Relaxed surfaces of TiLi2O3 (C2/m)

Miller indices refer to the conventional cell with roughly a = 5.0 Å, b = 8.7 Å, c = 5.0 Å, beta = 109.5°. A slab's termination, or an adsorbate's site, needn't be the most stable one. Unless it was free, the lattice is the bulk crystal's, which may come from another functional.

A (10-1) slab (20 Li, 30 O and 10 Ti atoms), relaxed in r2SCAN+rVV10:
60
Lattice="5.8018 0 0 0 8.7108 0 0 0 23.1796" pbc="T T F"
O 1.171 0 7.191
O 4.474 2.768 7.266
O 4.474 5.943 7.266
Li 2.899 1.4 7.421
Li 3.179 4.355 7.368
Li 5.788 4.355 7.392
Li 2.899 7.311 7.421
O 4.405 0 7.527
Ti 5.696 1.474 7.577
O 1.404 2.76 7.584
O 1.404 5.951 7.584
Ti 5.696 7.237 7.577
O 0.037 1.528 9.428
O 0.037 7.182 9.428
Li 4.272 0 9.547
Ti 1.506 2.912 9.463
O 2.818 4.355 9.454
Ti 1.506 5.799 9.463
Li 1.443 0 9.568
O 2.858 1.537 9.628
Li 4.388 2.974 9.568
O 0.17 4.355 9.558
Li 4.388 5.737 9.568
O 2.858 7.174 9.628
O 1.507 2.807 11.469
O 1.507 5.904 11.469
O 1.582 0 11.626
O 4.22 0 11.553
Li 0 1.395 11.59
Ti 2.901 1.476 11.59
Li 0 4.355 11.59
Li 2.901 4.355 11.59
Ti 2.901 7.235 11.59
Li 0 7.316 11.59
O 4.296 2.807 11.711
O 4.296 5.904 11.711
Li 1.531 0 13.632
Li 4.36 0 13.612
O 2.944 1.537 13.552
Li 1.414 2.974 13.612
O 5.632 4.355 13.621
Li 1.414 5.737 13.612
O 2.944 7.174 13.552
Ti 4.297 2.912 13.716
O 2.985 4.355 13.725
Ti 4.297 5.799 13.716
O 5.765 1.528 13.751
O 5.765 7.182 13.751
Ti 0.106 1.474 15.603
O 4.399 2.76 15.595
O 4.399 5.951 15.595
Ti 0.106 7.237 15.603
O 1.397 0 15.652
Li 2.904 1.4 15.759
Li 0.015 4.355 15.788
Li 2.624 4.355 15.812
Li 2.904 7.311 15.759
O 1.329 2.768 15.914
O 1.329 5.943 15.914
O 4.632 0 15.988

A (10-1) slab (32 Li, 48 O and 16 Ti atoms), relaxed in r2SCAN+rVV10 with the first 42 atoms held:
96
Lattice="5.8018 0 0 0 8.7108 0 0 0 29.3751" pbc="T T F"
O 1.582 0 11.634
Li 0 1.388 11.59
Ti 2.901 1.461 11.59
Li 0 4.355 11.59
Li 2.901 4.355 11.59
Ti 2.901 7.25 11.59
Li 0 7.323 11.59
O 4.301 2.809 11.699
O 4.301 5.901 11.699
O 2.952 1.546 13.546
O 2.952 7.165 13.546
O 5.671 4.355 13.611
Li 1.451 0 13.655
Li 4.352 0 13.655
Ti 4.352 2.895 13.655
Li 1.451 2.967 13.655
O 3.033 4.355 13.699
Li 1.451 5.743 13.655
Ti 4.352 5.816 13.655
O 5.752 1.546 13.764
O 5.752 7.165 13.764
O 4.402 2.809 15.611
O 4.402 5.901 15.611
O 1.32 0 15.676
Li 2.902 1.388 15.72
Ti 0.001 1.461 15.72
Li 0.001 4.355 15.72
Li 2.902 4.355 15.72
Ti 0.001 7.25 15.72
Li 2.902 7.323 15.72
O 4.484 0 15.764
O 1.401 2.809 15.83
O 1.401 5.901 15.83
O 0.051 1.546 17.676
O 2.77 4.355 17.742
O 0.051 7.165 17.676
Li 1.451 0 17.785
Li 4.352 0 17.785
Ti 1.451 2.895 17.785
Li 4.352 2.967 17.785
Li 4.352 5.743 17.785
Ti 1.451 5.816 17.785
O 1.177 0 7.194
O 4.48 2.769 7.269
O 4.48 5.942 7.269
Li 2.905 1.399 7.419
Li 3.184 4.355 7.37
Li 5.795 4.355 7.396
Li 2.905 7.312 7.419
O 4.411 0 7.522
Ti 5.702 1.474 7.577
O 1.409 2.758 7.584
O 1.409 5.953 7.584
Ti 5.702 7.237 7.577
O 0.041 1.525 9.428
O 0.041 7.186 9.428
Li 4.276 0 9.539
Ti 1.512 2.911 9.466
O 2.824 4.355 9.453
Ti 1.512 5.799 9.466
Li 1.446 0 9.554
O 2.864 1.531 9.627
Li 4.392 2.973 9.561
O 0.176 4.355 9.558
Li 4.392 5.738 9.561
O 2.864 7.179 9.627
O 4.224 0 11.547
O 1.514 2.799 11.461
O 1.514 5.912 11.461
O 0.128 4.355 17.829
O 2.838 1.556 17.914
O 2.838 7.155 17.914
O 1.488 2.824 19.748
O 1.488 5.887 19.748
O 4.177 0 19.817
Li 5.762 1.382 19.814
Li 0.076 4.355 19.837
Li 2.906 4.355 19.821
Li 5.762 7.329 19.814
O 1.529 0 19.922
Ti 2.841 1.444 19.91
O 4.312 2.83 19.947
O 4.312 5.88 19.947
Ti 2.841 7.267 19.91
O 2.943 1.597 21.791
Ti 4.452 2.881 21.798
Ti 4.452 5.83 21.798
O 2.943 7.113 21.791
O 5.743 4.355 21.853
Li 1.168 0 22.005
Li 4.359 0 21.979
Li 1.448 2.956 21.956
Li 1.448 5.755 21.956
O 5.675 1.587 22.106
O 5.675 7.124 22.106
O 3.176 4.355 22.181
